Relaxed structures: P63/mmc MoTe2(0001) on I4/mmm Ba4Sb2O(001)

12 cells of MoTe2(0001) on 5 of Ba4Sb2O(001), with [11-20] along [1-10]; the film is strained by +4.7% and +0.8% in the plane and −1.7% along its normal. The learned potential PET-MAD placed the film on the substrate, for up to three pairs of terminations. DFT then relaxed up to 6 Å on each side of the interface, with the rest of the substrate held and the rest of the film rigid, and the same atoms of each slab alone.

The interface (60 Ba, 48 Mo, 15 O, 30 Sb and 96 Te atoms), relaxed in r2SCAN+rVV10:
249
Lattice="5.2513 5.2513 0 -15.7538 10.5025 0 0 0 67.2" pbc="T T F"
Ba 0 0.003 7.509
Ba -5.251 5.254 7.509
Ba 0 5.254 7.509
Ba -10.503 10.506 7.509
Ba -5.251 10.506 7.509
Sb -2.625 2.626 8.076
Sb 2.627 2.626 8.076
Sb -7.876 7.878 8.076
Sb -2.625 7.878 8.076
Sb -7.876 13.129 8.076
O -5.246 5.254 10.145
O 0.006 5.254 10.145
O -15.748 10.505 10.145
O -10.497 10.505 10.145
O -5.246 10.505 10.145
Ba 0.003 2.629 10.496
Ba -2.628 5.251 10.493
Ba 2.623 5.251 10.493
Ba -10.5 7.88 10.496
Ba -5.248 7.88 10.496
Ba 0.003 7.88 10.496
Ba -13.131 10.502 10.493
Ba -7.879 10.502 10.493
Ba -2.628 10.502 10.493
Ba -10.5 13.131 10.496
Sb -2.626 2.626 13.13
Sb 2.626 2.626 13.13
Sb -7.877 7.877 13.13
Sb -2.626 7.877 13.13
Sb -7.877 13.128 13.13
Ba 0 0 13.73
Ba -5.251 5.251 13.73
Ba 0 5.251 13.73
Ba -10.502 10.502 13.73
Ba -5.251 10.502 13.73
Ba -2.626 2.626 16.63
Ba 2.626 2.626 16.63
Ba -7.877 7.877 16.63
Ba -2.626 7.877 16.63
Ba -7.877 13.128 16.63
Sb 0 0 17.229
Sb -5.251 5.251 17.229
Sb 0 5.251 17.229
Sb -10.502 10.502 17.229
Sb -5.251 10.502 17.229
O -2.626 2.626 19.738
Ba 0 2.626 19.738
O 2.626 2.626 19.738
Ba -7.877 5.251 19.738
Ba -2.626 5.251 19.738
Ba 2.626 5.251 19.738
Ba -10.502 7.877 19.738
O -7.877 7.877 19.738
Ba -5.251 7.877 19.738
O -2.626 7.877 19.738
Ba 0 7.877 19.738
Ba -13.128 10.502 19.738
Ba -7.877 10.502 19.738
Ba -10.502 13.128 19.738
O -7.877 13.128 19.738
Sb 0 0 22.246
Sb -5.251 5.251 22.246
Sb 0 5.251 22.246
Sb -10.502 10.502 22.246
Sb -5.251 10.502 22.246
Ba -2.626 2.626 22.846
Ba 2.626 2.626 22.846
Ba -7.877 7.877 22.846
Ba -2.626 7.877 22.846
Ba -7.877 13.128 22.846
Ba 0 0 25.745
Ba -5.251 5.251 25.745
Ba 0 5.251 25.745
Ba -10.502 10.502 25.745
Ba -5.251 10.502 25.745
Sb -2.626 2.626 26.345
Sb 2.626 2.626 26.345
Sb -7.877 7.877 26.345
Sb -2.626 7.877 26.345
Sb -7.877 13.128 26.345
O -0.003 0.002 28.478
O 0.005 5.245 28.529
Ba 0.001 2.619 28.842
Ba 2.631 5.248 28.841
Ba -2.585 5.226 28.86
Ba 0.025 7.835 28.861
Ba -13.172 10.527 28.858
Ba -10.527 13.171 28.856
Ba -10.511 7.88 28.978
Ba -5.243 7.87 29.006
Ba -7.883 10.509 28.976
Ba -2.621 10.492 29.008
O -5.243 5.241 29.209
O -10.51 10.509 29.17
O -5.255 10.503 29.364
Sb -2.558 2.556 31.366
Sb 2.569 2.68 31.364
Sb -2.533 7.783 31.389
Sb -7.888 7.884 31.43
Sb -7.966 13.215 31.375
Ba -5.131 5.131 31.891
Ba -10.602 10.602 31.864
Ba -5.283 10.526 32.017
Ba 0.013 5.234 32.212
Ba -10.501 15.74 32.297
Te -1.364 1.311 35.311
Te 1.281 3.917 35.299
Te -2.232 4.83 35.295
Te 0.37 7.432 35.297
Te -3.12 8.318 35.325
Te -13.582 10.908 35.294
Te -7.454 12.652 35.322
Te -10.959 13.531 35.292
Te -5.754 5.702 35.382
Te -9.234 6.535 35.357
Te -6.585 9.183 35.355
Te -10.079 10.026 35.369
Mo -0.757 3.339 37.047
Mo 1.86 5.955 37.048
Mo -13.001 12.952 37.035
Mo -4.242 4.192 37.06
Mo -1.65 6.848 37.074
Mo -5.111 7.726 37.114
Mo -8.607 8.557 37.094
Mo -12.144 9.427 37.078
Mo -2.526 10.31 37.114
Mo -6.011 11.211 37.134
Mo -9.48 12.093 37.078
Mo -10.376 15.575 37.057
Te -1.355 1.302 38.799
Te 1.277 3.921 38.8
Te -2.221 4.799 38.817
Te -5.713 5.661 38.837
Te 0.4 7.42 38.816
Te -10.104 10.052 38.824
Te -13.607 10.934 38.809
Te -10.986 13.556 38.81
Te -9.223 6.55 38.872
Te -3.093 8.292 38.876
Te -6.601 9.172 38.873
Te -7.488 12.687 38.866
Te -0.735 3.305 42.224
Te -4.236 4.18 42.224
Te 1.89 5.93 42.224
Te -1.611 6.806 42.224
Te -5.111 7.681 42.224
Te -8.612 8.556 42.224
Te -12.113 9.431 42.224
Te -2.486 10.307 42.224
Te -5.987 11.182 42.224
Te -9.488 12.057 42.224
Te -12.988 12.932 42.224
Te -10.363 15.558 42.224
Mo -1.328 1.272 43.991
Mo 1.297 3.898 43.991
Mo -2.204 4.773 43.991
Mo -5.704 5.648 43.991
Mo -9.205 6.523 43.991
Mo 0.422 7.399 43.991
Mo -3.079 8.274 43.991
Mo -6.579 9.149 43.991
Mo -10.08 10.024 43.991
Mo -13.581 10.899 43.991
Mo -7.455 12.65 43.991
Mo -10.956 13.525 43.991
Te -0.736 3.303 45.758
Te -4.237 4.178 45.758
Te 1.89 5.929 45.758
Te -1.611 6.804 45.758
Te -5.112 7.679 45.758
Te -8.613 8.554 45.758
Te -12.113 9.43 45.758
Te -2.486 10.305 45.758
Te -5.987 11.18 45.758
Te -9.488 12.055 45.758
Te -12.989 12.93 45.758
Te -10.363 15.556 45.758
Te -1.328 1.275 49.237
Te 1.297 3.901 49.237
Te -2.204 4.776 49.237
Te -5.704 5.651 49.237
Te -9.205 6.526 49.237
Te 0.422 7.402 49.237
Te -3.079 8.277 49.237
Te -6.579 9.152 49.237
Te -10.08 10.027 49.237
Te -13.581 10.902 49.237
Te -7.455 12.653 49.237
Te -10.956 13.528 49.237
Mo -0.737 3.307 51.006
Mo -4.238 4.182 51.006
Mo 1.888 5.932 51.006
Mo -1.612 6.807 51.006
Mo -5.113 7.683 51.006
Mo -8.614 8.558 51.006
Mo -12.115 9.433 51.006
Mo -2.488 10.308 51.006
Mo -5.988 11.184 51.006
Mo -9.489 12.059 51.006
Mo -12.99 12.934 51.006
Mo -10.364 15.56 51.006
Te -1.33 1.274 52.772
Te 1.296 3.9 52.772
Te -2.205 4.775 52.772
Te -5.706 5.65 52.772
Te -9.207 6.525 52.772
Te 0.42 7.401 52.772
Te -3.08 8.276 52.772
Te -6.581 9.151 52.772
Te -10.082 10.026 52.772
Te -13.583 10.901 52.772
Te -7.456 12.652 52.772
Te -10.957 13.527 52.772
Te -0.715 3.289 56.14
Te -4.216 4.164 56.14
Te 1.911 5.915 56.14
Te -1.59 6.79 56.14
Te -5.091 7.665 56.14
Te -8.592 8.54 56.14
Te -12.093 9.415 56.14
Te -2.466 10.291 56.14
Te -5.966 11.166 56.14
Te -9.467 12.041 56.14
Te -12.968 12.916 56.14
Te -10.342 15.542 56.14
Mo -1.31 1.257 57.902
Mo 1.315 3.883 57.902
Mo -2.185 4.758 57.902
Mo -5.686 5.633 57.902
Mo -9.187 6.509 57.902
Mo 0.44 7.384 57.902
Mo -3.061 8.259 57.902
Mo -6.561 9.134 57.902
Mo -10.062 10.009 57.902
Mo -13.563 10.885 57.902
Mo -7.437 12.635 57.902
Mo -10.937 13.51 57.902
Te -0.715 3.286 59.663
Te -4.216 4.161 59.663
Te 1.911 5.912 59.663
Te -1.59 6.787 59.663
Te -5.091 7.662 59.663
Te -8.592 8.537 59.663
Te -12.093 9.413 59.663
Te -2.465 10.288 59.663
Te -5.966 11.163 59.663
Te -9.467 12.038 59.663
Te -12.968 12.914 59.663
Te -10.342 15.539 59.663

The strained slab of P63/mmc MoTe2(0001) alone (48 Mo and 96 Te atoms), relaxed in r2SCAN+rVV10:
144
Lattice="5.2513 5.2513 0 -15.7538 10.5025 0 0 0 38.4" pbc="T T F"
Te -1.357 1.294 6.997
Te 1.268 3.92 6.997
Te -2.233 4.795 6.997
Te -5.734 5.67 6.997
Te -9.234 6.546 6.997
Te 0.393 7.421 6.997
Te -3.108 8.296 6.997
Te -6.609 9.171 6.997
Te -10.11 10.046 6.997
Te -13.61 10.922 6.997
Te -7.484 12.672 6.997
Te -10.985 13.547 6.997
Mo -0.761 3.323 8.753
Mo -4.261 4.199 8.753
Mo 1.865 5.949 8.753
Mo -1.636 6.824 8.753
Mo -5.137 7.699 8.753
Mo -8.637 8.575 8.753
Mo -12.138 9.45 8.753
Mo -2.511 10.325 8.753
Mo -6.012 11.2 8.753
Mo -9.513 12.075 8.753
Mo -13.014 12.951 8.753
Mo -10.388 15.576 8.753
Te -1.358 1.295 10.511
Te 1.267 3.92 10.511
Te -2.233 4.796 10.511
Te -5.734 5.671 10.511
Te -9.235 6.546 10.511
Te 0.392 7.421 10.511
Te -3.109 8.297 10.511
Te -6.609 9.172 10.511
Te -10.11 10.047 10.511
Te -13.611 10.922 10.511
Te -7.485 12.673 10.511
Te -10.985 13.548 10.511
Te -0.737 3.301 13.93
Te -4.238 4.176 13.93
Te 1.888 5.926 13.93
Te -1.612 6.802 13.93
Te -5.113 7.677 13.93
Te -8.614 8.552 13.93
Te -12.115 9.427 13.93
Te -2.488 10.303 13.93
Te -5.989 11.178 13.93
Te -9.489 12.053 13.93
Te -12.99 12.928 13.93
Te -10.365 15.554 13.93
Mo -1.33 1.268 15.697
Mo 1.296 3.894 15.697
Mo -2.205 4.769 15.697
Mo -5.706 5.644 15.697
Mo -9.207 6.519 15.697
Mo 0.42 7.394 15.697
Mo -3.081 8.27 15.697
Mo -6.581 9.145 15.697
Mo -10.082 10.02 15.697
Mo -13.583 10.895 15.697
Mo -7.457 12.646 15.697
Mo -10.957 13.521 15.697
Te -0.738 3.299 17.465
Te -4.238 4.174 17.465
Te 1.888 5.925 17.465
Te -1.613 6.8 17.465
Te -5.114 7.675 17.465
Te -8.614 8.55 17.465
Te -12.115 9.425 17.465
Te -2.488 10.301 17.465
Te -5.989 11.176 17.465
Te -9.49 12.051 17.465
Te -12.991 12.926 17.465
Te -10.365 15.552 17.465
Te -1.33 1.271 20.944
Te 1.295 3.897 20.944
Te -2.205 4.772 20.944
Te -5.706 5.647 20.944
Te -9.207 6.522 20.944
Te 0.42 7.397 20.944
Te -3.081 8.273 20.944
Te -6.581 9.148 20.944
Te -10.082 10.023 20.944
Te -13.583 10.898 20.944
Te -7.457 12.649 20.944
Te -10.957 13.524 20.944
Mo -0.739 3.303 22.712
Mo -4.24 4.178 22.712
Mo 1.887 5.928 22.712
Mo -1.614 6.803 22.712
Mo -5.115 7.679 22.712
Mo -8.616 8.554 22.712
Mo -12.117 9.429 22.712
Mo -2.489 10.304 22.712
Mo -5.99 11.18 22.712
Mo -9.491 12.055 22.712
Mo -12.992 12.93 22.712
Mo -10.366 15.555 22.712
Te -1.332 1.27 24.478
Te 1.294 3.896 24.478
Te -2.207 4.771 24.478
Te -5.708 5.646 24.478
Te -9.209 6.521 24.478
Te 0.418 7.396 24.478
Te -3.082 8.272 24.478
Te -6.583 9.147 24.478
Te -10.084 10.022 24.478
Te -13.585 10.897 24.478
Te -7.458 12.648 24.478
Te -10.959 13.523 24.478
Te -0.717 3.285 27.846
Te -4.218 4.16 27.846
Te 1.909 5.91 27.846
Te -1.592 6.786 27.846
Te -5.093 7.661 27.846
Te -8.594 8.536 27.846
Te -12.095 9.411 27.846
Te -2.467 10.287 27.846
Te -5.968 11.162 27.846
Te -9.469 12.037 27.846
Te -12.97 12.912 27.846
Te -10.344 15.538 27.846
Mo -1.312 1.253 29.608
Mo 1.314 3.879 29.608
Mo -2.187 4.754 29.608
Mo -5.688 5.629 29.608
Mo -9.189 6.505 29.608
Mo 0.438 7.38 29.608
Mo -3.062 8.255 29.608
Mo -6.563 9.13 29.608
Mo -10.064 10.005 29.608
Mo -13.565 10.881 29.608
Mo -7.439 12.631 29.608
Mo -10.939 13.506 29.608
Te -0.717 3.282 31.369
Te -4.218 4.157 31.369
Te 1.909 5.908 31.369
Te -1.592 6.783 31.369
Te -5.093 7.658 31.369
Te -8.594 8.533 31.369
Te -12.094 9.409 31.369
Te -2.467 10.284 31.369
Te -5.968 11.159 31.369
Te -9.469 12.034 31.369
Te -12.97 12.909 31.369
Te -10.344 15.535 31.369
